Relaxed structures: P-421c Pd4Se(110) on P42/mnm SnO2(101)

2 cells of Pd4Se(110) on 3 of SnO2(101), with [001] along [10-1]; the film is strained by +1.0% and −4.1% in the plane and +1.8% along its normal. The learned potential PET-MAD placed the film on the substrate, for up to three pairs of terminations. DFT then relaxed up to 6 Å on each side of the interface, with the rest of the substrate held and the rest of the film rigid, and the same atoms of each slab alone.

The interface (84 O, 64 Pd, 16 Se and 42 Sn atoms), relaxed in r2SCAN+rVV10:
206
Lattice="0 5.7317 0 -14.2559 0 0 0 0 46.08" pbc="T T F"
O -13.379 0.989 6.658
O -8.627 0.989 6.658
O -3.876 0.989 6.658
O -12.761 3.851 6.657
O -8.009 3.851 6.657
O -3.257 3.851 6.657
Sn -12.061 2.227 7.53
Sn -7.309 2.227 7.53
Sn -2.557 2.227 7.53
Sn -14.074 5.092 7.531
Sn -9.322 5.092 7.531
Sn -4.57 5.092 7.531
O -10.97 0.513 8.229
O -6.218 0.513 8.229
O -1.466 0.513 8.229
O -10.415 3.379 8.231
O -5.663 3.379 8.231
O -0.911 3.379 8.231
O -12.801 2.027 9.412
O -8.049 2.027 9.412
O -3.297 2.027 9.412
O -13.335 4.892 9.413
O -8.584 4.892 9.413
O -3.832 4.892 9.413
Sn -11.848 0.357 10.138
Sn -7.097 0.357 10.138
Sn -2.345 0.357 10.138
Sn -9.536 3.222 10.138
Sn -4.784 3.222 10.138
Sn -0.032 3.222 10.138
O -10.431 1.568 10.959
O -5.679 1.568 10.959
O -0.927 1.568 10.959
O -10.956 4.433 10.957
O -6.204 4.433 10.957
O -1.452 4.433 10.957
O -12.803 0.232 11.986
O -8.052 0.232 11.986
O -3.299 0.232 11.986
O -13.332 3.098 11.986
O -8.58 3.098 11.986
O -3.828 3.098 11.986
Sn -9.504 1.436 12.798
Sn -4.752 1.436 12.798
Sn 0 1.436 12.798
Sn -11.88 4.302 12.798
Sn -7.128 4.302 12.798
Sn -2.376 4.302 12.798
O -10.956 2.64 13.61
O -6.204 2.64 13.61
O -1.452 2.64 13.61
O -10.427 5.506 13.61
O -5.676 5.506 13.61
O -0.923 5.506 13.61
O -13.332 1.306 14.643
O -8.58 1.306 14.643
O -3.828 1.306 14.643
O -12.803 4.172 14.643
O -8.052 4.172 14.643
O -3.299 4.172 14.643
Sn -11.88 2.51 15.455
Sn -7.128 2.51 15.455
Sn -2.376 2.51 15.455
Sn -9.504 5.376 15.455
Sn -4.752 5.376 15.455
Sn 0 5.376 15.455
O -10.956 0.848 16.267
O -6.204 0.848 16.267
O -1.452 0.848 16.267
O -10.427 3.714 16.267
O -5.676 3.714 16.267
O -0.923 3.714 16.267
O -12.803 2.38 17.3
O -8.052 2.38 17.3
O -3.299 2.38 17.3
O -13.332 5.246 17.3
O -8.58 5.246 17.3
O -3.828 5.246 17.3
Sn -11.88 0.718 18.112
Sn -7.128 0.718 18.112
Sn -2.376 0.718 18.112
Sn -9.504 3.584 18.112
Sn -4.752 3.584 18.112
Sn 0 3.584 18.112
O -10.427 1.922 18.924
O -5.676 1.922 18.924
O -0.923 1.922 18.924
O -10.956 4.788 18.924
O -6.204 4.788 18.924
O -1.452 4.788 18.924
O -12.785 0.619 19.984
O -8.048 0.585 19.951
O -3.285 0.586 19.955
O -13.351 3.484 19.984
O -8.595 3.451 19.955
O -3.832 3.451 19.951
Sn -4.75 1.784 20.748
Sn -7.13 4.65 20.748
Sn -9.5 1.772 20.758
Sn -0.007 1.814 20.782
Sn -2.38 4.638 20.759
Sn -11.872 4.68 20.782
O -5.652 0.108 21.533
O -0.891 0.105 21.528
O -10.989 2.97 21.528
O -6.228 2.974 21.533
O -10.403 0.111 21.607
O -1.477 2.977 21.607
O -8.635 1.71 22.628
O -3.854 1.69 22.597
O -8.024 4.556 22.596
O -3.244 4.575 22.629
O -13.383 1.662 22.705
O -12.751 4.529 22.706
Sn -11.787 2.801 23.38
Sn -7.089 2.862 23.39
Sn -4.791 5.727 23.39
Sn -0.093 5.667 23.379
Sn -2.402 2.851 23.486
Sn -9.477 5.717 23.486
O -11.098 1.113 24.21
O -6.246 1.206 24.17
O -0.78 3.979 24.208
O -5.632 4.071 24.17
O -1.552 1.108 24.255
O -10.325 3.973 24.253
Pd -7.564 0.328 25.568
Pd -3.359 0.292 25.586
Pd -8.525 3.153 25.585
Pd -4.323 3.189 25.571
Pd -10.168 0.945 26.118
Pd -1.718 3.816 26.112
Pd -0.865 1.059 26.374
Pd -11.022 3.926 26.369
Pd -12.601 0.107 27.32
Pd -6.473 2.536 27.287
Pd -13.543 2.978 27.312
Pd -5.415 5.405 27.283
Se -4.149 1.821 27.544
Se -7.737 4.683 27.538
Se -11.378 2.102 27.875
Se -0.514 4.966 27.882
Pd -9.067 2.583 28.364
Pd -2.824 5.462 28.367
Pd -2.145 2.718 28.469
Pd -9.741 5.569 28.471
Pd -7.166 0.801 29.324
Pd -0.106 1.122 29.332
Pd -4.724 3.673 29.321
Pd -11.785 3.984 29.331
Pd -4.6 0.963 30.064
Pd -11.733 1.051 30.077
Pd -7.291 3.823 30.061
Pd -0.152 3.919 30.083
Pd -9.891 2.806 31.07
Pd -2.763 2.806 31.07
Pd -9.128 5.663 31.075
Pd -2 5.663 31.075
Se -7.731 1.91 31.605
Se -0.603 1.91 31.605
Se -11.295 4.776 31.604
Se -4.167 4.776 31.604
Pd -12.691 2.796 32.134
Pd -5.563 2.796 32.134
Pd -13.456 5.67 32.137
Pd -6.328 5.67 32.137
Pd -10.812 1.01 33.109
Pd -3.684 1.01 33.109
Pd -8.217 3.884 33.11
Pd -1.089 3.884 33.11
Pd -8.217 1.017 33.882
Pd -1.089 1.017 33.882
Pd -10.812 3.877 33.883
Pd -3.684 3.877 33.883
Pd -13.471 2.808 34.86
Pd -6.343 2.808 34.86
Pd -12.687 5.668 34.862
Pd -5.559 5.668 34.862
Se -11.317 1.928 35.404
Se -4.189 1.928 35.404
Se -7.717 4.798 35.404
Se -0.589 4.798 35.404
Pd -9.135 2.773 35.855
Pd -2.007 2.773 35.855
Pd -9.898 5.642 35.852
Pd -2.77 5.642 35.852
Pd -7.265 1.003 36.921
Pd -0.137 1.003 36.921
Pd -11.761 3.866 36.923
Pd -4.633 3.866 36.923
Pd -11.707 0.91 37.628
Pd -4.579 0.91 37.628
Pd -7.322 3.78 37.624
Pd -0.194 3.78 37.624
Pd -9.865 2.828 38.598
Pd -2.737 2.828 38.598
Pd -9.163 5.689 38.594
Pd -2.035 5.689 38.594
Se -7.765 1.895 39.315
Se -0.637 1.895 39.315
Se -11.266 4.762 39.317
Se -4.138 4.762 39.317
Pd -12.62 2.727 39.435
Pd -5.492 2.727 39.435
Pd -13.541 5.593 39.44
Pd -6.413 5.593 39.44

The strained slab of P-421c Pd4Se(110) alone (64 Pd and 16 Se atoms), relaxed in r2SCAN+rVV10:
80
Lattice="0 5.7317 0 -14.2559 0 0 0 0 26.88" pbc="T T F"
Pd -10.581 0.833 6.615
Pd -3.456 0.829 6.61
Pd -8.433 3.715 6.617
Pd -1.307 3.715 6.617
Pd -8.058 1.035 7.287
Pd -0.934 1.034 7.288
Pd -10.959 3.896 7.287
Pd -3.832 3.896 7.287
Pd -13.456 2.846 8.207
Pd -6.328 2.848 8.208
Pd -12.692 5.712 8.203
Pd -5.563 5.71 8.209
Se -11.28 1.928 8.633
Se -4.15 1.926 8.628
Se -7.739 4.798 8.639
Se -0.61 4.796 8.638
Pd -9.125 2.796 9.279
Pd -1.998 2.795 9.281
Pd -9.892 5.664 9.282
Pd -2.764 5.661 9.282
Pd -7.231 1.034 10.226
Pd -0.103 1.033 10.226
Pd -11.786 3.901 10.223
Pd -4.658 3.897 10.224
Pd -11.762 1.079 10.98
Pd -4.633 1.078 10.979
Pd -7.253 3.943 10.982
Pd -0.125 3.943 10.981
Pd -9.891 2.857 11.947
Pd -2.763 2.857 11.947
Pd -9.127 5.714 11.952
Pd -1.999 5.714 11.952
Se -7.73 1.961 12.482
Se -0.603 1.961 12.482
Se -11.294 4.827 12.481
Se -4.167 4.827 12.481
Pd -12.69 2.847 13.011
Pd -5.562 2.847 13.011
Pd -13.455 5.721 13.014
Pd -6.327 5.721 13.014
Pd -10.811 1.061 13.986
Pd -3.684 1.061 13.986
Pd -8.216 3.935 13.987
Pd -1.089 3.935 13.987
Pd -8.217 1.068 14.759
Pd -1.089 1.068 14.759
Pd -10.811 3.928 14.76
Pd -3.683 3.928 14.76
Pd -13.471 2.859 15.737
Pd -6.343 2.859 15.737
Pd -12.687 5.719 15.739
Pd -5.559 5.719 15.739
Se -11.317 1.979 16.281
Se -4.189 1.979 16.281
Se -7.717 4.849 16.281
Se -0.589 4.849 16.281
Pd -9.135 2.824 16.732
Pd -2.007 2.824 16.732
Pd -9.897 5.692 16.729
Pd -2.769 5.692 16.729
Pd -7.265 1.054 17.798
Pd -0.137 1.054 17.798
Pd -11.761 3.917 17.8
Pd -4.633 3.917 17.8
Pd -11.707 0.961 18.505
Pd -4.579 0.961 18.505
Pd -7.321 3.831 18.5
Pd -0.193 3.831 18.5
Pd -9.163 0.008 19.471
Pd -2.035 0.008 19.471
Pd -9.865 2.879 19.475
Pd -2.737 2.879 19.475
Se -7.765 1.946 20.192
Se -0.637 1.946 20.192
Se -11.266 4.813 20.194
Se -4.138 4.813 20.194
Pd -12.619 2.778 20.311
Pd -5.491 2.778 20.311
Pd -13.54 5.644 20.317
Pd -6.412 5.644 20.317

The interface (84 O, 64 Pd, 16 Se and 42 Sn atoms), relaxed in r2SCAN+rVV10:
206
Lattice="0 5.7317 0 -14.2559 0 0 0 0 46.08" pbc="T T F"
O -13.379 0.989 6.635
O -8.627 0.989 6.635
O -3.876 0.989 6.635
O -12.761 3.851 6.634
O -8.009 3.851 6.634
O -3.257 3.851 6.634
Sn -12.061 2.227 7.507
Sn -7.309 2.227 7.507
Sn -2.557 2.227 7.507
Sn -14.074 5.092 7.508
Sn -9.322 5.092 7.508
Sn -4.57 5.092 7.508
O -10.97 0.513 8.206
O -6.218 0.513 8.206
O -1.466 0.513 8.206
O -10.415 3.379 8.208
O -5.663 3.379 8.208
O -0.911 3.379 8.208
O -12.801 2.027 9.389
O -8.049 2.027 9.389
O -3.297 2.027 9.389
O -13.335 4.892 9.39
O -8.584 4.892 9.39
O -3.832 4.892 9.39
Sn -11.848 0.357 10.114
Sn -7.097 0.357 10.114
Sn -2.345 0.357 10.114
Sn -9.536 3.222 10.115
Sn -4.784 3.222 10.115
Sn -0.032 3.222 10.115
O -10.431 1.568 10.935
O -5.679 1.568 10.935
O -0.927 1.568 10.935
O -10.956 4.433 10.934
O -6.204 4.433 10.934
O -1.452 4.433 10.934
O -12.803 0.232 11.963
O -8.052 0.232 11.963
O -3.299 0.232 11.963
O -13.332 3.098 11.963
O -8.58 3.098 11.963
O -3.828 3.098 11.963
Sn -9.504 1.436 12.775
Sn -4.752 1.436 12.775
Sn 0 1.436 12.775
Sn -11.88 4.302 12.775
Sn -7.128 4.302 12.775
Sn -2.376 4.302 12.775
O -10.956 2.64 13.587
O -6.204 2.64 13.587
O -1.452 2.64 13.587
O -10.427 5.506 13.587
O -5.676 5.506 13.587
O -0.923 5.506 13.587
O -13.332 1.306 14.62
O -8.58 1.306 14.62
O -3.828 1.306 14.62
O -12.803 4.172 14.62
O -8.052 4.172 14.62
O -3.299 4.172 14.62
Sn -11.88 2.51 15.432
Sn -7.128 2.51 15.432
Sn -2.376 2.51 15.432
Sn -9.504 5.376 15.432
Sn -4.752 5.376 15.432
Sn 0 5.376 15.432
O -10.956 0.848 16.244
O -6.204 0.848 16.244
O -1.452 0.848 16.244
O -10.427 3.714 16.244
O -5.676 3.714 16.244
O -0.923 3.714 16.244
O -12.803 2.38 17.277
O -8.052 2.38 17.277
O -3.299 2.38 17.277
O -13.332 5.246 17.277
O -8.58 5.246 17.277
O -3.828 5.246 17.277
Sn -11.88 0.718 18.089
Sn -7.128 0.718 18.089
Sn -2.376 0.718 18.089
Sn -9.504 3.584 18.089
Sn -4.752 3.584 18.089
Sn 0 3.584 18.089
O -10.427 1.922 18.901
O -5.676 1.922 18.901
O -0.923 1.922 18.901
O -10.956 4.788 18.901
O -6.204 4.788 18.901
O -1.452 4.788 18.901
O -12.8 0.612 19.929
O -8.061 0.56 19.947
O -3.313 0.589 19.911
O -8.572 3.425 19.948
O -13.319 3.454 19.911
O -3.832 3.477 19.929
Sn -4.745 1.831 20.726
Sn -0.019 1.806 20.727
Sn -11.888 4.697 20.726
Sn -2.358 4.671 20.727
Sn -9.48 1.76 20.772
Sn -7.152 4.626 20.772
O -5.712 0.161 21.487
O -0.943 0.161 21.543
O -10.921 3.027 21.487
O -1.434 3.026 21.543
O -10.443 0.15 21.641
O -6.19 3.017 21.641
O -3.713 1.606 22.492
O -12.918 4.473 22.493
O -13.37 1.652 22.567
O -3.263 4.518 22.567
O -8.594 1.68 22.709
O -8.038 4.545 22.709
Sn -11.907 2.831 23.216
Sn -4.725 5.698 23.216
Sn -2.287 2.833 23.417
Sn -0.089 5.699 23.417
Sn -9.563 0.002 23.555
Sn -7.069 2.869 23.557
O -5.779 1.373 24.236
O -10.85 4.237 24.235
O -11.125 1.302 24.274
O -1.395 1.256 24.27
O -0.981 4.122 24.27
O -5.508 4.171 24.276
Pd -12.632 0.034 25.439
Pd -4.002 2.902 25.439
Pd -6.189 0.053 25.837
Pd -10.455 2.913 25.837
Pd -7.859 2.169 26.165
Pd -8.782 5.023 26.169
Pd -0.599 1.705 26.421
Pd -1.781 4.572 26.419
Se -2.979 1.065 26.795
Se -13.657 3.927 26.795
Se -10.075 1.018 27.19
Se -6.559 3.888 27.189
Pd -12.326 1.838 27.636
Pd -4.31 4.711 27.634
Pd -5.115 1.83 27.745
Pd -11.522 4.692 27.747
Pd -7.105 0.154 28.539
Pd -2.457 2.841 28.456
Pd -9.536 3.016 28.542
Pd -14.183 5.702 28.455
Pd -2.474 0.121 29.237
Pd -14.165 2.983 29.234
Pd -9.639 0.134 29.402
Pd -7.001 2.998 29.397
Pd -11.512 1.936 30.29
Pd -5.13 4.801 30.288
Pd -4.328 1.902 30.357
Pd -12.313 4.765 30.359
Se -13.697 1.032 30.733
Se -2.946 3.902 30.736
Se -6.525 1.018 30.841
Se -10.117 3.886 30.843
Pd -8.701 1.919 31.344
Pd -1.573 1.919 31.344
Pd -7.936 4.777 31.341
Pd -0.808 4.777 31.341
Pd -10.59 0.134 32.317
Pd -3.462 0.134 32.317
Pd -13.185 2.991 32.316
Pd -6.057 2.991 32.316
Pd -13.185 0.126 33.09
Pd -6.057 0.126 33.09
Pd -10.59 2.998 33.089
Pd -3.462 2.998 33.089
Pd -7.937 1.912 34.066
Pd -0.809 1.912 34.066
Pd -8.7 4.787 34.061
Pd -1.572 4.787 34.061
Se -10.104 1.025 34.595
Se -2.976 1.025 34.595
Se -13.668 3.891 34.596
Se -6.54 3.891 34.596
Pd -12.296 1.878 34.986
Pd -5.168 1.878 34.986
Pd -11.472 4.741 34.992
Pd -4.344 4.741 34.992
Pd -9.768 2.846 36.302
Pd -2.64 2.846 36.302
Pd -14.01 5.71 36.275
Pd -6.882 5.71 36.275
Pd -14.194 2.748 36.704
Pd -7.067 2.748 36.704
Pd -9.579 5.628 36.711
Pd -2.451 5.628 36.711
Pd -11.779 1.287 37.566
Pd -4.652 1.287 37.566
Pd -12.021 4.158 37.568
Pd -4.893 4.158 37.568
Pd -8.402 1.372 38.663
Pd -1.274 1.372 38.663
Pd -8.206 4.245 38.655
Pd -1.078 4.245 38.655
Se -10.331 2.922 38.927
Se -3.203 2.922 38.927
Se -13.412 0.054 38.984
Se -6.284 0.054 38.984
Pd -10.546 5.459 39.427
Pd -3.419 5.459 39.427
Pd -13.202 2.599 39.451
Pd -6.074 2.599 39.451

The strained slab of P-421c Pd4Se(110) alone (64 Pd and 16 Se atoms), relaxed in r2SCAN+rVV10:
80
Lattice="0 5.7317 0 -14.2559 0 0 0 0 26.88" pbc="T T F"
Pd -3.627 2.765 6.59
Se -3.405 0.238 6.729
Pd -10.39 2.647 6.846
Pd -5.961 5.51 6.764
Pd -13.518 5.494 6.887
Se -6.21 3.029 7.199
Se -10.225 0.181 7.29
Se -13.736 3.1 7.407
Pd -1.339 1.484 7.472
Pd -8.06 1.454 7.618
Pd -8.321 4.326 7.564
Pd -1.704 4.449 7.652
Pd -12.094 1.427 8.513
Pd -11.717 4.29 8.517
Pd -4.701 1.313 8.603
Pd -4.532 4.218 8.679
Pd -0.027 0.084 9.471
Pd -2.427 2.749 9.546
Pd -9.537 2.878 9.489
Pd -6.965 5.668 9.479
Pd -9.715 0.094 9.845
Pd -6.8 2.896 9.867
Pd -14.003 3.014 9.898
Pd -2.666 0.063 10.049
Pd -12.297 4.832 11.146
Pd -11.463 1.941 11.159
Pd -4.371 1.926 11.243
Pd -5.168 4.776 11.253
Se -13.671 1.107 11.597
Se -6.576 1.093 11.58
Se -2.954 3.949 11.609
Se -10.096 3.982 11.581
Pd -8.701 1.965 12.147
Pd -1.573 1.965 12.147
Pd -7.936 4.824 12.143
Pd -0.808 4.824 12.143
Pd -10.59 0.18 13.12
Pd -3.462 0.18 13.12
Pd -13.185 3.038 13.119
Pd -6.057 3.038 13.119
Pd -13.185 0.173 13.892
Pd -6.057 0.173 13.892
Pd -10.59 3.045 13.892
Pd -3.462 3.045 13.892
Pd -7.937 1.959 14.869
Pd -0.809 1.959 14.869
Pd -8.7 4.833 14.864
Pd -1.572 4.833 14.864
Se -10.104 1.072 15.398
Se -2.976 1.072 15.398
Se -13.668 3.938 15.399
Se -6.54 3.938 15.399
Pd -12.296 1.924 15.789
Pd -5.168 1.924 15.789
Pd -11.471 4.788 15.795
Pd -4.343 4.788 15.795
Pd -14.009 0.025 17.078
Pd -6.882 0.025 17.078
Pd -9.768 2.893 17.104
Pd -2.64 2.893 17.104
Pd -14.194 2.794 17.507
Pd -7.066 2.794 17.507
Pd -9.578 5.674 17.514
Pd -2.45 5.674 17.514
Pd -11.779 1.333 18.369
Pd -4.651 1.333 18.369
Pd -12.02 4.205 18.371
Pd -4.892 4.205 18.371
Pd -8.402 1.419 19.466
Pd -1.274 1.419 19.466
Pd -8.206 4.291 19.458
Pd -1.078 4.291 19.458
Se -10.331 2.969 19.73
Se -3.203 2.969 19.73
Se -13.412 0.1 19.787
Se -6.284 0.1 19.787
Pd -10.546 5.506 20.23
Pd -3.418 5.506 20.23
Pd -13.202 2.646 20.254
Pd -6.074 2.646 20.254

The interface (84 O, 64 Pd, 16 Se and 42 Sn atoms), relaxed in r2SCAN+rVV10:
206
Lattice="0 5.7317 0 -14.2559 0 0 0 0 48" pbc="T T F"
O -13.379 0.989 7.343
O -8.627 0.989 7.343
O -3.876 0.989 7.343
O -12.761 3.851 7.342
O -8.009 3.851 7.342
O -3.257 3.851 7.342
Sn -12.061 2.227 8.216
Sn -7.309 2.227 8.216
Sn -2.557 2.227 8.216
Sn -14.074 5.092 8.216
Sn -9.322 5.092 8.216
Sn -4.57 5.092 8.216
O -10.97 0.513 8.914
O -6.218 0.513 8.914
O -1.466 0.513 8.914
O -10.415 3.379 8.916
O -5.663 3.379 8.916
O -0.911 3.379 8.916
O -12.801 2.027 10.097
O -8.049 2.027 10.097
O -3.297 2.027 10.097
O -13.335 4.892 10.098
O -8.584 4.892 10.098
O -3.832 4.892 10.098
Sn -11.848 0.357 10.823
Sn -7.097 0.357 10.823
Sn -2.345 0.357 10.823
Sn -9.536 3.222 10.823
Sn -4.784 3.222 10.823
Sn -0.032 3.222 10.823
O -10.431 1.568 11.644
O -5.679 1.568 11.644
O -0.927 1.568 11.644
O -10.956 4.433 11.642
O -6.204 4.433 11.642
O -1.452 4.433 11.642
O -12.803 0.232 12.671
O -8.052 0.232 12.671
O -3.299 0.232 12.671
O -13.332 3.098 12.671
O -8.58 3.098 12.671
O -3.828 3.098 12.671
Sn -9.504 1.436 13.483
Sn -4.752 1.436 13.483
Sn 0 1.436 13.483
Sn -11.88 4.302 13.483
Sn -7.128 4.302 13.483
Sn -2.376 4.302 13.483
O -10.956 2.64 14.295
O -6.204 2.64 14.295
O -1.452 2.64 14.295
O -10.427 5.506 14.295
O -5.676 5.506 14.295
O -0.923 5.506 14.295
O -13.332 1.306 15.328
O -8.58 1.306 15.328
O -3.828 1.306 15.328
O -12.803 4.172 15.328
O -8.052 4.172 15.328
O -3.299 4.172 15.328
Sn -11.88 2.51 16.14
Sn -7.128 2.51 16.14
Sn -2.376 2.51 16.14
Sn -9.504 5.376 16.14
Sn -4.752 5.376 16.14
Sn 0 5.376 16.14
O -10.956 0.848 16.952
O -6.204 0.848 16.952
O -1.452 0.848 16.952
O -10.427 3.714 16.952
O -5.676 3.714 16.952
O -0.923 3.714 16.952
O -12.803 2.38 17.985
O -8.052 2.38 17.985
O -3.299 2.38 17.985
O -13.332 5.246 17.985
O -8.58 5.246 17.985
O -3.828 5.246 17.985
Sn -11.88 0.718 18.797
Sn -7.128 0.718 18.797
Sn -2.376 0.718 18.797
Sn -9.504 3.584 18.797
Sn -4.752 3.584 18.797
Sn 0 3.584 18.797
O -10.427 1.922 19.609
O -5.676 1.922 19.609
O -0.923 1.922 19.609
O -10.956 4.788 19.609
O -6.204 4.788 19.609
O -1.452 4.788 19.609
O -8.036 0.599 20.65
O -3.293 0.578 20.634
O -3.828 3.445 20.631
O -12.787 0.605 20.66
O -13.349 3.462 20.652
O -8.597 3.472 20.658
Sn -9.498 1.793 21.445
Sn -4.727 1.776 21.443
Sn -2.393 4.641 21.448
Sn -11.889 4.655 21.447
Sn -0.001 1.794 21.46
Sn -7.127 4.663 21.453
O -10.37 0.08 22.194
O -0.902 0.1 22.203
O -11.01 2.949 22.207
O -6.22 2.969 22.186
O -5.67 0.121 22.259
O -1.456 2.985 22.269
O -8.606 1.665 23.334
O -3.868 1.699 23.31
O -12.772 4.537 23.341
O -3.264 4.564 23.311
O -13.408 1.65 23.385
O -7.971 4.509 23.375
Sn -6.993 2.765 24.044
Sn -11.841 2.814 24.071
Sn -2.307 2.849 24.144
Sn -0.123 5.639 24.068
Sn -9.538 5.67 24.05
Sn -4.828 5.716 24.136
O -11.044 1.113 24.781
O -10.309 3.983 24.799
O -1.533 1.097 24.924
O -5.61 3.967 24.916
O -6.349 1.129 24.964
O -0.783 3.994 24.983
Pd -3.16 0.376 26.193
Pd -4 3.244 26.19
Pd -11.262 3.642 26.741
Pd -10.238 0.792 26.77
Se -12.672 5.653 27.028
Se -8.826 2.776 27.127
Pd -7.348 0.826 27.347
Pd -14.134 3.679 27.291
Se -5.095 5.637 27.446
Se -2.099 2.75 27.463
Pd -0.495 0.886 27.797
Pd -6.738 3.783 27.766
Pd -12.136 1.851 28.604
Pd -4.877 1.966 28.636
Pd -9.394 4.717 28.616
Pd -2.384 4.814 28.638
Pd -9.441 1.787 29.306
Pd -12.098 4.665 29.268
Pd -2.367 1.738 29.594
Pd -4.898 4.618 29.589
Pd -6.857 0.756 30.211
Pd -0.402 3.626 30.189
Pd -7.604 3.581 30.441
Pd -13.909 0.715 30.455
Se -12.544 2.731 30.897
Se -8.973 5.584 30.918
Se -5.452 2.637 31.01
Se -1.809 5.495 31.012
Pd -11.15 0.724 31.394
Pd -10.372 3.59 31.39
Pd -4.011 0.676 31.531
Pd -3.249 3.54 31.525
Pd -8.492 1.768 32.437
Pd -1.364 1.768 32.437
Pd -13.025 4.643 32.438
Pd -5.897 4.643 32.438
Pd -13.025 1.775 33.21
Pd -5.897 1.775 33.21
Pd -8.492 4.635 33.211
Pd -1.364 4.635 33.211
Pd -10.372 0.689 34.188
Pd -3.244 0.689 34.188
Pd -11.135 3.564 34.183
Pd -4.007 3.564 34.183
Se -8.975 2.668 34.718
Se -1.847 2.668 34.718
Se -12.539 5.534 34.717
Se -5.411 5.534 34.717
Pd -7.572 0.696 35.25
Pd -0.444 0.696 35.25
Pd -13.935 3.554 35.246
Pd -6.807 3.554 35.246
Pd -12.073 1.767 36.234
Pd -4.945 1.767 36.234
Pd -9.433 4.633 36.233
Pd -2.305 4.633 36.233
Pd -9.462 1.731 36.96
Pd -2.334 1.731 36.96
Pd -12.043 4.593 36.957
Pd -4.915 4.593 36.957
Pd -13.937 0.626 37.932
Pd -6.809 0.626 37.932
Pd -7.566 3.495 37.928
Pd -0.438 3.495 37.928
Se -12.551 2.641 38.581
Se -5.423 2.641 38.581
Se -8.962 5.497 38.564
Se -1.834 5.497 38.564
Pd -11.14 0.7 38.97
Pd -4.012 0.7 38.97
Pd -10.369 3.557 38.981
Pd -3.241 3.557 38.981
Pd -8.642 1.721 39.919
Pd -1.514 1.721 39.919
Pd -12.856 4.621 39.925
Pd -5.729 4.621 39.925
Pd -13.241 1.601 40.629
Pd -6.113 1.601 40.629
Pd -8.251 4.375 40.573
Pd -1.123 4.375 40.573

The strained slab of P-421c Pd4Se(110) alone (64 Pd and 16 Se atoms), relaxed in r2SCAN+rVV10:
80
Lattice="0 5.7317 0 -14.2559 0 0 0 0 26.88" pbc="T T F"
Pd -10.303 0.569 6.598
Pd -3.175 0.569 6.598
Pd -11.225 3.435 6.598
Pd -4.097 3.435 6.598
Se -8.936 2.601 6.661
Se -1.808 2.601 6.661
Se -12.591 5.466 6.662
Se -5.464 5.466 6.662
Pd -7.564 0.66 7.441
Pd -0.436 0.66 7.441
Pd -13.964 3.527 7.442
Pd -6.836 3.527 7.442
Pd -12.13 1.586 8.375
Pd -5.002 1.586 8.375
Pd -9.397 4.451 8.375
Pd -2.269 4.451 8.375
Pd -9.484 1.731 9.098
Pd -2.356 1.731 9.098
Pd -12.044 4.598 9.099
Pd -4.916 4.598 9.099
Pd -13.947 0.614 10.152
Pd -6.819 0.614 10.152
Pd -7.581 3.479 10.154
Pd -0.453 3.479 10.154
Se -12.528 2.629 10.591
Se -5.4 2.629 10.591
Se -9 5.494 10.591
Se -1.872 5.494 10.591
Pd -11.148 0.643 11.171
Pd -4.02 0.643 11.171
Pd -10.379 3.507 11.168
Pd -3.251 3.507 11.168
Pd -8.498 1.722 12.123
Pd -1.37 1.722 12.123
Pd -13.031 4.596 12.124
Pd -5.903 4.596 12.124
Pd -13.031 1.729 12.896
Pd -5.903 1.729 12.896
Pd -8.498 4.589 12.897
Pd -1.37 4.589 12.897
Pd -10.378 0.643 13.873
Pd -3.25 0.643 13.873
Pd -11.141 3.518 13.868
Pd -4.013 3.518 13.868
Se -8.981 2.622 14.403
Se -1.853 2.622 14.403
Se -12.545 5.488 14.402
Se -5.417 5.488 14.402
Pd -7.578 0.65 14.936
Pd -0.45 0.65 14.936
Pd -13.941 3.508 14.932
Pd -6.813 3.508 14.932
Pd -12.079 1.721 15.92
Pd -4.951 1.721 15.92
Pd -9.439 4.586 15.919
Pd -2.311 4.586 15.919
Pd -9.468 1.685 16.645
Pd -2.34 1.685 16.645
Pd -12.049 4.547 16.642
Pd -4.921 4.547 16.642
Pd -13.943 0.579 17.618
Pd -6.815 0.579 17.618
Pd -7.572 3.449 17.613
Pd -0.444 3.449 17.613
Se -12.557 2.594 18.267
Se -5.429 2.594 18.267
Se -8.968 5.451 18.25
Se -1.84 5.451 18.25
Pd -11.146 0.654 18.655
Pd -4.018 0.654 18.655
Pd -10.375 3.511 18.667
Pd -3.247 3.511 18.667
Pd -8.648 1.675 19.604
Pd -1.52 1.675 19.604
Pd -12.862 4.575 19.611
Pd -5.734 4.575 19.611
Pd -13.247 1.555 20.315
Pd -6.119 1.555 20.315
Pd -8.257 4.329 20.259
Pd -1.129 4.329 20.259
